Relaxed point defects in CuLiP2N4 (P2221)

Each is one defect in a periodic cell, named by the atoms that it adds and removes. Nearby atoms may have rearranged, and its site needn't be the most stable one. Unless it was free, the lattice is the bulk crystal's, which may come from another functional.

Li in place of one N atom (Cu12Li13N47P24, charge -4), loosely relaxed in r2SCAN:
96
Lattice="4.4727 -7.5297 -4.4687 4.4727 7.5297 -4.4687 4.4727 0 8.9374" pbc="T T T"
N 7.45 0.024 -6.692
Cu 9.056 0.973 -5.656
P 6.732 -0.942 -5.589
Li 6.736 2.917 -5.607
N 7.846 -1.894 -4.866
N 5.179 -3.684 -4.468
N 5.986 -0.01 -4.456
N 5.214 3.75 -4.506
N 10.496 -0.048 -4.45
N 7.845 1.904 -4.098
Cu 4.514 6.765 -3.452
Cu 8.947 -0.92 -3.379
P 6.719 0.971 -3.359
P 9.032 2.794 -3.362
P 4.472 2.851 -3.377
Li 6.777 4.295 -3.365
P 4.441 -4.575 -3.293
Li 6.701 -2.903 -3.342
Cu 4.425 -0.889 -3.244
N 5.575 -5.423 -2.575
N 10.118 1.844 -2.586
N 5.621 1.94 -2.63
N 2.893 0.039 -2.293
N 3.753 3.792 -2.255
N 3.681 -3.662 -2.201
N 8.219 -3.71 -2.245
N 7.439 0.013 -2.238
N 11.958 0.005 -2.217
N 8.281 3.671 -2.195
N 10.071 -1.854 -1.871
N 5.696 5.585 -1.876
N 5.604 -1.916 -1.83
Li 6.789 -4.815 -1.214
P 8.938 -2.79 -1.14
P 11.213 -0.957 -1.111
P 6.683 -0.939 -1.121
P 1.673 -0.543 -1.074
Cu 4.306 0.937 -1.06
Cu 8.96 0.925 -1.109
Li 2.192 2.761 -1.08
Li 6.713 2.823 -1.084
P 4.535 4.708 -1.137
P 6.841 6.536 -1.093
P 4.471 -2.849 -0.991
N 7.823 -1.857 -0.37
N 7.837 5.471 -0.275
N 3.447 -2.137 -0.09
N 5.365 -3.907 -0.028
N 9.681 -3.704 -0.02
N 5.97 0.046 -0.023
N 10.485 0.011 0.008
N 9.747 3.704 0.034
N 5.285 3.835 0.01
N 3.353 2.044 0.314
N 7.839 -5.622 0.375
N 7.837 1.882 0.359
P 1.671 0.926 0.664
Li 2.345 -1.132 0.965
P 6.759 -6.604 1.111
P 8.952 -4.659 1.087
Li 6.707 -2.827 1.085
Li 11.191 -2.848 1.123
Cu 4.586 -0.952 1.101
Cu 8.954 -0.917 1.112
P 6.685 0.983 1.113
P 11.204 0.986 1.13
P 8.952 2.806 1.135
P 4.448 2.861 1.068
Li 6.707 4.666 1.154
N 10.061 1.872 1.902
N 5.629 1.969 1.852
N 8.197 -3.728 2.213
N 7.425 0.001 2.214
N 8.155 3.686 2.24
N 3.158 -0.139 2.345
N 5.638 -1.972 2.646
N 10.087 -1.882 2.591
Li 6.728 -4.687 3.345
P 8.937 -2.793 3.342
P 6.689 -0.941 3.348
Cu 4.469 0.923 3.296
Li 6.676 2.846 3.349
P 8.941 4.674 3.297
P 4.512 -2.901 3.395
Cu 8.941 0.929 3.366
Cu 8.95 -6.626 3.559
N 7.828 -1.848 4.085
N 7.769 5.544 4.083
N 5.951 0.044 4.421
N 7.825 1.941 4.79
N 7.753 -5.505 4.867
P 6.705 0.996 5.548
Li 6.745 -2.733 5.643
Cu 4.477 -0.997 5.572
N 5.638 2.01 6.239
N 5.551 -2.001 6.96

Li in place of one N atom (Cu12Li13N47P24, charge +1, atomic moments summing to 0.8 μB), relaxed in r2SCAN:
96
Lattice="4.4727 -7.5297 -4.4687 4.4727 7.5297 -4.4687 4.4727 0 8.9374" pbc="T T T"
N 7.453 0.023 -6.663
Li 6.693 2.815 -5.656
P 6.702 -0.949 -5.566
Cu 8.943 1.007 -5.572
N 7.824 -1.897 -4.833
N 5.963 0.023 -4.467
N 10.437 0.033 -4.464
N 5.184 3.738 -4.53
N 5.221 -3.727 -4.44
N 7.793 1.963 -4.082
Cu 4.495 -0.94 -3.381
P 4.436 2.843 -3.379
Li 6.73 4.054 -3.419
P 4.482 -4.621 -3.292
Li 6.724 -2.826 -3.324
Cu 8.949 -0.917 -3.337
P 6.696 0.976 -3.346
P 8.966 2.853 -3.335
Cu 4.273 6.462 -3.312
N 10.093 1.923 -2.608
N 5.589 1.951 -2.615
N 5.641 -5.396 -2.423
N 2.999 -0.048 -2.334
N 3.72 3.803 -2.263
N 3.666 -3.709 -2.229
N 8.241 -3.721 -2.224
N 7.434 0.014 -2.239
N 11.947 0.028 -2.249
N 8.199 3.756 -2.212
N 5.6 5.666 -1.899
N 5.582 -1.894 -1.849
N 10.102 -1.89 -1.849
P 2.121 -1.008 -1.311
P 4.435 -2.804 -1.102
P 8.976 -2.814 -1.09
P 6.702 -0.946 -1.117
P 11.215 -0.917 -1.148
Cu 4.35 0.941 -1.094
Cu 8.97 0.926 -1.136
Li 6.711 2.8 -1.084
Li 2.242 2.9 -1.121
P 4.474 4.708 -1.128
P 6.707 6.623 -1.097
Li 6.755 -4.544 -1.033
Cu 0.671 0.614 -0.546
N 3.245 -1.891 -0.399
N 7.82 -1.89 -0.365
N 7.811 5.651 -0.389
N 9.714 -3.761 0.031
N 5.193 -3.704 0.03
N 5.953 0.025 -0.02
N 10.496 0.009 -0.001
N 5.255 3.802 -0.023
N 9.694 3.758 -0.029
N 7.83 1.879 0.336
N 7.831 -5.602 0.369
N 3.34 2.007 0.386
Li 2.102 -1.28 0.98
P 6.735 -6.554 1.123
Li 6.725 -2.811 1.139
Li 11.159 -2.808 1.097
Cu 4.494 -0.865 1.113
Cu 8.968 -0.927 1.111
P 6.711 0.965 1.1
P 11.222 0.964 1.117
P 8.943 2.824 1.077
P 4.508 2.895 1.12
Li 6.713 4.734 1.106
P 8.965 -4.703 1.151
P 2.154 1.161 1.157
N 5.617 1.931 1.844
N 10.102 1.924 1.822
N 2.922 0.047 2.195
N 7.443 0.007 2.216
N 8.139 3.712 2.192
N 8.207 -3.78 2.258
N 5.589 -1.891 2.589
N 10.078 -1.899 2.611
P 4.472 -2.824 3.345
P 6.7 -0.942 3.332
Cu 8.946 0.944 3.318
Cu 4.454 0.968 3.319
Li 6.688 2.819 3.337
P 8.933 4.642 3.258
Li 6.755 -4.762 3.36
P 8.943 -2.828 3.359
N 7.878 5.652 4.042
N 7.803 -1.895 4.081
N 5.948 0.022 4.433
N 7.791 1.917 4.818
N 7.943 -5.683 4.871
Li 6.717 -2.893 5.489
Cu 4.456 -0.922 5.578
P 6.693 0.959 5.554
N 5.607 1.866 6.383
N 5.598 -2.079 6.874

Li in place of one N atom (Cu12Li13N47P24, charge -1, atomic moments summing to 0.7 μB), relaxed in r2SCAN:
96
Lattice="4.4727 -7.5297 -4.4687 4.4727 7.5297 -4.4687 4.4727 0 8.9374" pbc="T T T"
N 7.468 0.023 -6.688
P 6.718 -0.938 -5.578
Cu 8.985 0.988 -5.622
Li 6.722 2.86 -5.636
N 7.845 -1.888 -4.86
N 5.222 -3.721 -4.454
N 5.97 0.004 -4.462
N 10.456 0.011 -4.466
N 5.187 3.715 -4.526
N 7.823 1.923 -4.082
Li 6.804 4.203 -3.467
Cu 8.95 -0.919 -3.36
P 4.461 2.831 -3.366
Cu 4.39 6.581 -3.422
P 4.502 -4.625 -3.287
Li 6.714 -2.824 -3.329
P 6.708 0.965 -3.348
P 9.008 2.811 -3.342
Cu 4.411 -0.927 -3.222
N 5.603 1.927 -2.61
N 10.1 1.868 -2.571
N 5.667 -5.431 -2.487
N 3.744 3.8 -2.259
N 3.711 -3.731 -2.201
N 8.244 -3.707 -2.242
N 2.855 -0.001 -2.217
N 7.436 -0.002 -2.24
N 11.934 0 -2.249
N 8.242 3.707 -2.207
N 10.087 -1.877 -1.867
N 5.632 5.69 -1.94
N 5.605 -1.932 -1.829
P 1.621 -0.735 -1.262
P 4.51 4.731 -1.157
Li 6.788 -4.646 -1.09
P 8.962 -2.795 -1.11
P 6.692 -0.955 -1.119
P 11.208 -0.945 -1.134
Cu 4.332 0.846 -1.062
Cu 8.96 0.913 -1.12
Li 6.723 2.797 -1.107
Li 2.253 2.868 -1.104
P 6.755 6.632 -1.124
P 4.464 -2.853 -1.008
N 7.83 -1.873 -0.361
N 7.812 5.608 -0.393
N 3.406 -2.089 -0.155
N 5.328 -3.862 0.008
N 9.696 -3.731 0.009
N 5.969 0.025 -0.015
N 10.498 0.003 0.002
N 5.282 3.831 -0.033
N 9.703 3.75 0.003
N 7.838 1.865 0.335
N 7.829 -5.601 0.388
N 3.372 2.026 0.375
Li 2.231 -1.193 0.876
P 6.735 -6.572 1.122
P 8.94 -4.652 1.13
Li 6.712 -2.812 1.118
Li 11.178 -2.822 1.11
Cu 4.549 -0.982 1.086
Cu 8.96 -0.921 1.12
P 6.707 0.965 1.103
P 11.22 0.972 1.114
P 2.187 1.083 1.088
P 8.942 2.807 1.092
P 4.516 2.911 1.098
Li 6.723 4.726 1.107
N 10.092 1.904 1.844
N 5.629 1.953 1.836
N 8.188 -3.728 2.248
N 7.437 0.015 2.232
N 8.111 3.655 2.211
N 3.019 0.076 2.266
N 5.615 -1.91 2.623
N 10.086 -1.889 2.609
Cu 8.951 0.928 3.35
Cu 4.488 0.961 3.335
P 8.904 4.606 3.266
Li 6.731 -4.709 3.366
P 4.487 -2.854 3.351
P 8.944 -2.804 3.369
P 6.702 -0.931 3.361
Li 6.674 2.792 3.359
Cu 9.09 -6.641 3.483
N 7.823 -1.862 4.111
N 7.82 5.584 4.055
N 5.945 0.041 4.451
N 7.8 1.907 4.846
N 7.887 -5.62 4.856
Cu 4.443 -0.964 5.546
Li 6.755 -2.836 5.592
P 6.681 0.981 5.595
N 5.598 1.971 6.341
N 5.516 -2.097 6.872

Li in place of one N atom (Cu12Li13N47P24, charge -3, atomic moments summing to 0.6 μB), loosely relaxed in r2SCAN:
96
Lattice="4.4727 -7.5297 -4.4687 4.4727 7.5297 -4.4687 4.4727 0 8.9374" pbc="T T T"
N 7.468 0.021 -6.699
Cu 9.055 0.956 -5.674
P 6.729 -0.936 -5.59
Li 6.736 2.897 -5.607
N 7.844 -1.895 -4.871
N 5.194 -3.681 -4.463
N 5.981 -0.007 -4.462
N 10.487 -0.033 -4.461
N 5.201 3.735 -4.517
N 7.845 1.899 -4.099
Cu 8.949 -0.923 -3.382
P 6.719 0.967 -3.362
P 4.466 2.839 -3.38
P 9.031 2.787 -3.359
Li 6.778 4.276 -3.384
Cu 4.492 6.683 -3.444
P 4.467 -4.589 -3.296
Li 6.698 -2.845 -3.337
Cu 4.381 -0.906 -3.195
N 5.624 -5.43 -2.565
N 10.114 1.838 -2.579
N 5.618 1.936 -2.631
N 3.744 3.789 -2.262
N 3.702 -3.701 -2.193
N 8.216 -3.705 -2.248
N 2.841 0.039 -2.229
N 7.435 0.006 -2.241
N 11.954 -0.004 -2.229
N 8.277 3.67 -2.201
N 10.069 -1.86 -1.876
N 5.672 5.615 -1.905
N 5.604 -1.926 -1.827
Li 6.791 -4.774 -1.166
P 4.522 4.713 -1.153
P 8.939 -2.783 -1.132
P 11.211 -0.953 -1.125
P 6.681 -0.943 -1.122
P 1.608 -0.601 -1.077
Cu 4.316 0.872 -1.067
Cu 8.956 0.919 -1.111
Li 2.205 2.84 -1.125
Li 6.722 2.809 -1.099
P 6.82 6.567 -1.113
P 4.481 -2.868 -0.984
N 7.82 -1.857 -0.366
N 7.823 5.501 -0.321
N 3.457 -2.16 -0.084
N 5.375 -3.919 -0.02
N 9.675 -3.708 -0.017
N 5.961 0.044 -0.024
N 10.492 0.01 0.002
N 9.737 3.715 0.027
N 5.265 3.812 -0.015
N 3.344 2.042 0.326
N 7.834 -5.617 0.381
N 7.832 1.876 0.355
P 1.95 1.09 0.741
Li 2.345 -1.139 0.928
P 6.755 -6.603 1.116
P 8.939 -4.651 1.098
Li 6.705 -2.824 1.097
Li 11.181 -2.836 1.111
Cu 4.581 -0.969 1.108
Cu 8.953 -0.911 1.114
P 6.686 0.976 1.11
P 11.212 0.979 1.12
P 8.949 2.804 1.122
P 4.462 2.882 1.088
Li 6.708 4.679 1.132
N 5.614 1.962 1.843
N 10.074 1.879 1.881
N 8.19 -3.72 2.226
N 7.42 0.008 2.222
N 8.139 3.674 2.23
N 3.117 -0.073 2.308
N 5.634 -1.958 2.643
N 10.086 -1.879 2.594
Li 6.729 -4.699 3.35
Cu 4.459 0.924 3.315
P 8.922 4.654 3.287
P 4.505 -2.895 3.379
P 8.935 -2.786 3.351
P 6.686 -0.935 3.359
Cu 8.946 0.929 3.36
Li 6.671 2.825 3.358
Cu 9.059 -6.574 3.607
N 7.828 -1.841 4.101
N 7.774 5.553 4.072
N 5.941 0.042 4.437
N 7.815 1.914 4.814
N 7.805 -5.544 4.859
Cu 4.453 -0.991 5.556
P 6.681 0.991 5.575
Li 6.748 -2.754 5.65
N 5.62 2.015 6.262
N 5.525 -2.009 6.946

Li in place of one P atom (Cu12Li13N48P23, charge -4), loosely relaxed in r2SCAN:
96
Lattice="4.4727 -7.5297 -4.4687 4.4727 7.5297 -4.4687 4.4727 0 8.9374" pbc="T T T"
N 7.445 -0.036 -6.703
P 6.726 -0.975 -5.572
Cu 8.999 0.993 -5.622
Li 6.713 2.866 -5.607
N 7.819 -1.919 -4.818
N 5.17 -3.761 -4.47
N 5.983 0.001 -4.469
N 5.227 3.76 -4.483
N 10.477 -0.028 -4.44
N 7.812 1.91 -4.097
Li 6.709 -3.057 -3.353
Cu 8.953 -0.908 -3.367
P 6.71 0.963 -3.353
P 8.937 2.863 -3.368
Li 6.709 4.878 -3.353
P 4.461 -4.684 -3.271
Cu 4.467 -0.907 -3.337
P 4.483 2.863 -3.337
Cu 4.623 6.78 -3.185
N 5.609 1.912 -2.608
N 10.076 1.927 -2.624
N 5.509 -5.444 -2.454
N 3.607 -3.651 -2.283
N 2.942 -0.029 -2.266
N 8.247 -3.761 -2.236
N 7.437 -0.001 -2.237
N 11.922 0.023 -2.224
N 3.768 3.808 -2.229
N 8.192 3.761 -2.225
N 5.599 -1.919 -1.886
N 10.071 -1.883 -1.866
N 5.647 5.634 -1.819
Li 6.756 -4.786 -1.214
P 4.41 -2.816 -1.152
P 8.956 -2.838 -1.136
P 2.121 -0.972 -1.138
P 6.694 -0.974 -1.132
P 11.208 -0.968 -1.125
Cu 8.972 0.925 -1.144
Cu 4.422 0.992 -1.087
Li 6.707 2.867 -1.099
P 4.536 4.715 -1.085
P 6.826 6.558 -1.098
Li 2.19 2.743 -1.022
N 3.299 -1.896 -0.416
N 7.815 -1.911 -0.385
N 7.825 5.494 -0.252
N 1.321 -0.146 -0.121
N 5.178 -3.722 -0.009
N 9.707 -3.737 0.012
N 5.974 -0.035 -0.002
N 10.462 -0.027 0.004
N 9.71 3.674 -0.003
N 5.339 3.88 0.046
N 3.439 2.085 0.214
N 7.83 1.845 0.349
N 7.816 -5.598 0.38
Cu 4.322 -0.746 0.946
P 4.484 2.846 1.034
P 6.715 -6.573 1.105
P 8.945 -4.675 1.117
Li 6.668 -2.806 1.103
Li 11.222 -2.808 1.129
Cu 8.946 -0.959 1.117
P 6.686 0.941 1.116
P 11.206 0.94 1.117
Li 2.235 0.96 1.115
P 8.946 2.771 1.117
Li 6.732 4.685 1.17
N 5.644 1.935 1.849
N 10.064 1.846 1.884
N 8.184 -3.735 2.219
N 7.429 -0.026 2.228
N 8.181 3.674 2.234
N 3.151 -0.147 2.351
N 10.078 -1.912 2.618
N 5.623 -1.968 2.664
Li 6.73 -4.725 3.346
Cu 4.458 0.914 3.345
P 8.941 4.658 3.308
Cu 8.961 -6.61 3.354
P 4.477 -2.872 3.393
P 8.936 -2.837 3.369
P 6.684 -0.966 3.359
Cu 8.921 0.926 3.376
Li 6.689 2.804 3.354
N 7.797 5.562 4.04
N 7.822 -1.88 4.099
N 5.97 0.025 4.457
N 7.775 -5.597 4.851
N 7.816 1.926 4.858
Li 6.687 -2.845 5.53
Cu 4.473 -0.981 5.585
P 6.705 0.957 5.597
N 5.603 1.934 6.322
N 5.594 -2.035 6.955

Li in place of one P atom (Cu12Li13N48P23, charge -3, atomic moments summing to 0.9 μB), loosely relaxed in r2SCAN:
96
Lattice="4.4727 -7.5297 -4.4687 4.4727 7.5297 -4.4687 4.4727 0 8.9374" pbc="T T T"
N 7.449 -0.045 -6.711
P 6.721 -0.979 -5.574
Cu 8.992 0.994 -5.602
Li 6.71 2.858 -5.604
N 7.82 -1.917 -4.822
N 5.168 -3.766 -4.462
N 5.983 -0.001 -4.472
N 5.227 3.762 -4.482
N 10.477 -0.029 -4.44
N 7.813 1.91 -4.095
Li 6.709 -3.029 -3.352
Cu 8.952 -0.909 -3.365
P 6.71 0.96 -3.352
P 8.939 2.861 -3.365
Li 6.709 4.83 -3.352
P 4.455 -4.682 -3.263
Cu 4.465 -0.906 -3.339
P 4.481 2.861 -3.339
Cu 4.643 6.802 -3.218
N 5.608 1.911 -2.609
N 10.081 1.928 -2.624
N 5.493 -5.459 -2.446
N 3.603 -3.647 -2.271
N 2.942 -0.03 -2.266
N 8.249 -3.765 -2.246
N 7.436 -0.001 -2.233
N 11.926 0.027 -2.22
N 3.765 3.812 -2.236
N 8.193 3.764 -2.225
N 5.598 -1.917 -1.882
N 10.076 -1.889 -1.867
N 5.634 5.651 -1.835
Li 6.738 -4.768 -1.212
P 4.418 -2.818 -1.147
P 8.957 -2.844 -1.141
P 2.136 -0.979 -1.147
P 6.698 -0.979 -1.13
P 11.203 -0.967 -1.124
Cu 8.972 0.923 -1.147
Cu 4.426 0.988 -1.108
Li 6.711 2.859 -1.102
P 4.529 4.714 -1.09
P 6.812 6.553 -1.089
Li 2.207 2.761 -1.024
N 3.312 -1.881 -0.4
N 7.819 -1.918 -0.386
N 7.819 5.5 -0.26
N 1.345 -0.139 -0.12
N 5.182 -3.719 -0.003
N 9.707 -3.75 0.007
N 5.969 -0.045 0.007
N 10.458 -0.026 0.003
N 9.71 3.683 -0.003
N 5.344 3.883 0.033
N 3.458 2.069 0.205
N 7.832 1.847 0.347
N 7.825 -5.612 0.369
Cu 4.305 -0.733 0.983
P 4.492 2.849 1.025
P 6.716 -6.573 1.108
P 8.946 -4.678 1.116
Li 6.676 -2.809 1.107
Li 11.214 -2.811 1.124
Cu 8.945 -0.966 1.117
P 6.697 0.943 1.115
P 11.194 0.943 1.118
Li 2.239 0.987 1.114
P 8.946 2.778 1.116
Li 6.731 4.683 1.167
N 5.646 1.931 1.847
N 10.06 1.849 1.885
N 8.183 -3.747 2.223
N 7.433 -0.024 2.229
N 8.18 3.683 2.234
N 3.131 -0.137 2.352
N 10.073 -1.918 2.618
N 5.613 -1.954 2.655
Cu 4.435 0.912 3.318
Li 6.695 2.806 3.349
P 8.942 4.658 3.31
Cu 8.982 -6.62 3.383
Li 6.724 -4.724 3.351
P 4.477 -2.871 3.391
P 8.934 -2.843 3.372
P 6.689 -0.966 3.357
Cu 8.921 0.925 3.378
N 7.806 5.576 4.048
N 7.817 -1.885 4.101
N 5.965 0.029 4.452
N 7.772 -5.6 4.855
N 7.812 1.927 4.858
Li 6.687 -2.848 5.532
Cu 4.472 -0.98 5.586
P 6.703 0.958 5.594
N 5.596 1.921 6.332
N 5.6 -2.031 6.961

Cu in place of one N atom (Cu13Li12N47P24, charge +2), loosely relaxed in r2SCAN:
96
Lattice="4.4727 -7.5297 -4.4687 4.4727 7.5297 -4.4687 4.4727 0 8.9374" pbc="T T T"
N 7.451 -0.015 -6.668
Cu 8.933 0.979 -5.574
Li 6.722 2.822 -5.583
P 6.708 -0.97 -5.547
N 7.831 -1.917 -4.808
N 5.239 -3.771 -4.451
N 5.965 -0.005 -4.451
N 10.438 0.014 -4.482
N 5.236 3.761 -4.488
N 7.813 1.91 -4.094
Cu 4.492 -0.97 -3.361
P 4.492 2.839 -3.358
Li 6.719 4.695 -3.359
P 4.504 -4.661 -3.304
Li 6.743 -2.842 -3.334
Cu 8.951 -0.927 -3.344
P 6.712 0.958 -3.341
P 8.941 2.844 -3.348
Cu 4.176 6.17 -3.166
N 5.601 1.908 -2.595
N 10.082 1.918 -2.612
N 5.637 -5.522 -2.484
N 3.016 -0.023 -2.281
N 11.932 0.024 -2.274
N 3.717 -3.753 -2.222
N 8.237 -3.746 -2.236
N 7.451 0.004 -2.226
N 3.751 3.805 -2.247
N 8.187 3.77 -2.237
N 5.626 -1.921 -1.865
N 10.112 -1.895 -1.873
N 5.617 5.631 -1.861
P 2.285 -1.067 -1.245
Li 6.756 -4.594 -1.065
P 4.506 -2.849 -1.111
P 8.974 -2.814 -1.125
P 6.721 -0.956 -1.113
P 11.201 -0.929 -1.147
Cu 4.422 0.932 -1.108
Cu 8.968 0.931 -1.131
Li 2.261 2.843 -1.113
Li 6.732 2.808 -1.121
P 4.5 4.687 -1.08
P 6.719 6.582 -1.097
N 3.36 -1.924 -0.382
N 7.841 -1.9 -0.37
N 7.819 5.627 -0.364
N 5.236 -3.758 0.017
N 9.724 -3.754 -0.016
Cu 0.899 0.01 -0.001
N 5.962 -0.013 0.005
N 10.487 -0.002 -0.003
N 9.684 3.75 -0.012
N 5.276 3.763 0.002
N 7.826 -5.609 0.335
N 7.832 1.87 0.358
N 3.381 1.95 0.391
P 6.702 -6.55 1.086
P 8.966 -4.682 1.074
Li 11.124 -2.889 1.113
Li 6.722 -2.817 1.124
Cu 8.974 -0.959 1.123
Cu 4.419 -0.923 1.116
P 6.725 0.935 1.116
P 11.189 0.936 1.141
P 8.946 2.812 1.099
P 4.532 2.862 1.135
Li 6.736 4.708 1.113
P 2.303 1.076 1.237
N 5.631 1.898 1.871
N 10.1 1.91 1.857
N 8.219 -3.81 2.244
N 7.464 -0.023 2.23
N 8.18 3.729 2.218
N 3.016 0.028 2.275
N 5.602 -1.915 2.601
N 10.092 -1.927 2.618
Cu 8.654 -6.156 3.154
Li 6.629 -4.647 3.345
P 4.468 -2.839 3.347
P 6.72 -0.975 3.342
Cu 8.953 0.928 3.344
Li 6.726 2.813 3.336
P 8.971 4.644 3.296
P 8.961 -2.852 3.359
Cu 4.508 0.947 3.36
N 7.819 -1.934 4.097
N 7.887 5.662 4.052
N 5.987 -0.008 4.456
N 7.828 1.919 4.831
N 7.885 -5.667 4.877
Li 6.724 -2.906 5.521
Cu 4.482 -0.965 5.571
P 6.731 0.952 5.551
N 5.626 1.908 6.31
N 5.627 -2.009 6.948

Cu in place of one N atom (Cu13Li12N47P24, charge -2), loosely relaxed in r2SCAN:
96
Lattice="4.4727 -7.5297 -4.4687 4.4727 7.5297 -4.4687 4.4727 0 8.9374" pbc="T T T"
N 7.501 -0.009 -6.713
Cu 9.078 0.939 -5.664
P 6.74 -0.945 -5.595
Li 6.703 2.866 -5.603
N 7.831 -1.905 -4.851
N 5.171 -3.667 -4.456
N 5.986 -0.005 -4.476
N 5.195 3.712 -4.505
N 10.478 -0.051 -4.415
N 7.822 1.897 -4.103
Cu 4.662 6.583 -3.462
Li 6.7 -2.857 -3.355
Cu 8.94 -0.906 -3.353
P 6.701 0.961 -3.358
P 4.465 2.826 -3.356
P 8.943 2.836 -3.354
Li 6.682 4.558 -3.353
P 4.43 -4.61 -3.334
Cu 4.44 -0.901 -3.308
N 5.598 -5.431 -2.578
N 5.6 1.909 -2.61
N 10.081 1.909 -2.613
N 3.753 3.807 -2.263
N 3.648 -3.719 -2.246
N 8.219 -3.685 -2.227
N 2.897 -0.045 -2.248
N 7.417 -0.004 -2.234
N 11.96 0.051 -2.205
N 8.191 3.72 -2.203
N 10.087 -1.863 -1.851
N 5.657 5.634 -1.85
N 5.555 -1.904 -1.844
Li 6.732 -4.706 -1.157
P 1.867 -0.971 -1.208
Li 2.17 2.987 -1.208
P 4.384 -2.821 -1.101
P 8.95 -2.778 -1.107
P 6.664 -0.955 -1.125
P 11.223 -0.938 -1.122
Cu 8.964 0.905 -1.138
Li 6.696 2.809 -1.094
P 4.517 4.713 -1.125
Cu 4.26 0.884 -0.99
P 6.84 6.497 -1.015
N 3.156 -2.033 -0.441
N 7.796 -1.869 -0.36
N 7.794 5.402 -0.192
N 5.194 -3.743 0.006
N 9.694 -3.703 0.008
N 5.918 0.021 -0.021
N 10.486 -0.008 0.012
N 9.709 3.619 0.023
N 5.303 3.845 0.007
N 3.311 2.272 0.233
N 7.804 -5.578 0.38
N 7.807 1.827 0.361
P 1.915 1.377 0.558
Cu 2.645 -0.562 0.748
P 6.727 -6.573 1.121
P 8.942 -4.653 1.107
Li 6.693 -2.85 1.122
Li 11.206 -2.784 1.093
Cu 8.936 -0.921 1.127
P 6.655 0.959 1.121
P 11.215 0.957 1.129
P 8.924 2.739 1.14
P 4.469 2.941 1.085
Li 6.696 4.619 1.205
Cu 4.798 -0.905 1.337
N 5.57 1.952 1.835
N 10.057 1.83 1.899
N 8.192 -3.731 2.233
N 7.385 -0.011 2.239
N 8.103 3.602 2.256
N 3.281 -0.211 2.525
N 10.088 -1.883 2.592
N 5.635 -2.034 2.726
Li 6.73 -4.735 3.342
P 8.934 -2.785 3.346
P 8.904 4.582 3.278
P 4.461 -2.944 3.441
P 6.676 -0.961 3.39
Cu 8.917 0.898 3.376
Cu 4.485 1.013 3.386
Li 6.641 2.765 3.383
N 7.828 -1.855 4.108
N 7.838 5.589 4.05
N 5.934 0.005 4.477
N 7.789 -5.579 4.857
N 7.805 1.889 4.854
Li 6.71 -2.908 5.522
Cu 4.433 -0.997 5.61
P 6.682 0.952 5.595
N 5.598 1.957 6.28
N 5.543 -2.178 6.86
Cu 4.752 0.827 7.948

Cu in place of one N atom (Cu13Li12N47P24, charge -4), loosely relaxed in r2SCAN:
96
Lattice="4.4727 -7.5297 -4.4687 4.4727 7.5297 -4.4687 4.4727 0 8.9374" pbc="T T T"
N 7.574 -0.014 -6.838
Li 6.656 2.614 -5.576
Cu 8.803 0.827 -5.544
N 7.884 -2.045 -4.69
P 6.322 -1.42 -4.558
N 6.236 0.229 -4.563
N 5.068 -3.928 -4.522
N 10.439 0.052 -4.483
N 5.195 3.765 -4.475
N 7.872 2.062 -4.095
Cu 4.012 -0.849 -3.569
Li 6.831 -3.54 -3.472
P 4.335 -4.783 -3.353
Cu 8.943 -0.911 -3.364
P 8.987 2.943 -3.356
Li 6.701 4.663 -3.363
Cu 4.513 6.623 -3.356
P 6.825 1.077 -3.332
P 4.465 2.858 -3.329
N 5.563 -5.608 -2.616
N 5.653 2.005 -2.612
N 10.136 2.01 -2.629
Cu 5.693 -1.86 -2.525
N 11.915 0.044 -2.27
N 3.51 -3.987 -2.201
N 8.307 -3.788 -2.187
N 2.807 0.1 -2.178
N 7.712 0.307 -2.178
N 3.715 3.773 -2.207
N 8.192 3.791 -2.195
N 10.146 -1.917 -1.927
N 5.622 5.589 -1.833
Cu 4.791 0.356 -1.659
P 4.422 -2.9 -1.295
P 6.867 -0.832 -1.239
Li 2.22 2.774 -1.17
Li 6.63 -4.538 -1.148
P 9.01 -2.781 -1.113
P 2.19 -0.952 -1.095
P 11.193 -0.934 -1.149
Cu 9.136 1.054 -1.052
Li 6.742 2.756 -1.098
P 4.486 4.665 -1.063
P 6.684 6.596 -1.117
N 3.26 -1.95 -0.395
N 7.998 -1.773 -0.343
N 7.794 5.656 -0.343
N 5.216 -3.666 0.001
N 9.753 -3.71 0.014
N 1.48 0.026 0.017
N 6.097 0.004 0.048
N 10.437 -0.037 -0.024
N 5.299 3.682 -0.007
N 9.676 3.798 0.015
N 7.817 -5.574 0.308
N 7.839 1.918 0.413
N 3.316 1.97 0.442
Cu 4.476 -0.915 0.917
Li 6.684 -2.635 0.997
P 6.713 -6.51 1.086
P 8.925 -4.62 1.068
P 11.243 0.87 1.131
P 2.212 0.989 1.136
P 4.533 2.81 1.144
P 8.981 2.818 1.135
Li 6.733 4.666 1.1
P 6.767 0.945 1.156
Cu 9.073 -0.994 1.293
Li 11.307 -2.382 1.399
N 10.067 1.853 1.844
N 5.648 1.883 1.903
N 8.117 -3.712 2.148
N 2.96 0.002 2.226
N 8.205 3.748 2.24
N 7.475 0.005 2.319
N 5.508 -1.835 2.579
N 10.026 -1.937 2.91
Cu 8.922 -6.554 3.346
Li 6.678 -4.636 3.336
Cu 4.434 0.967 3.325
P 8.932 4.694 3.348
P 8.83 -2.913 3.375
P 4.445 -2.801 3.371
P 6.637 -0.949 3.357
Cu 9.053 0.799 3.404
Li 6.731 2.861 3.39
N 7.605 -2.038 4.072
N 7.819 5.635 4.063
N 5.905 0.036 4.466
N 7.708 -5.613 4.724
N 7.795 1.92 4.876
Li 6.665 -2.904 5.644
Cu 4.448 -0.928 5.593
P 6.638 1.003 5.592
N 5.533 1.962 6.308
N 5.561 -1.889 7.058
